Relaxed surfaces of Te3Cs2Cu2Li2 (I-4m2)

Miller indices refer to the conventional cell with roughly a = 4.6 Å, c = 22.8 Å. A slab's termination, or an adsorbate's site, needn't be the most stable one. Unless it was free, the lattice is the bulk crystal's, which may come from another functional.

A (001) slab (2 Cs, 2 Cu, 2 Li and 3 Te atoms), relaxed in r2SCAN+rVV10:
9
Lattice="4.5832 0 0 0 4.5832 0 0 0 25.1138" pbc="T T F"
Cs 0 0 7.986
Te 2.292 2.292 9.624
Cu 2.292 0 11.052
Li 0 2.292 11.109
Te 0 0 12.557
Li 2.292 0 14.005
Cu 0 2.292 14.062
Te 2.292 2.292 15.49
Cs 0 0 17.128

A (001) slab (4 Cs, 4 Cu, 4 Li and 6 Te atoms), relaxed in r2SCAN+rVV10 with the first 10 atoms held:
18
Lattice="4.5832 0 0 0 4.5832 0 0 0 36.3097" pbc="T T F"
Te 0 0 12.557
Li 2.292 0 13.957
Cu 0 2.292 13.993
Te 2.292 2.292 15.407
Cs 0 0 16.924
Cs 2.292 2.292 19.386
Te 0 0 20.903
Cu 0 2.292 22.317
Li 2.292 0 22.353
Te 2.292 2.292 23.753
Cs 0 0 7.971
Te 2.292 2.292 9.619
Cu 2.292 0 11.044
Li 0 2.292 11.099
Li 0 2.292 25.211
Cu 2.292 0 25.265
Te 0 0 26.691
Cs 2.292 2.292 28.339
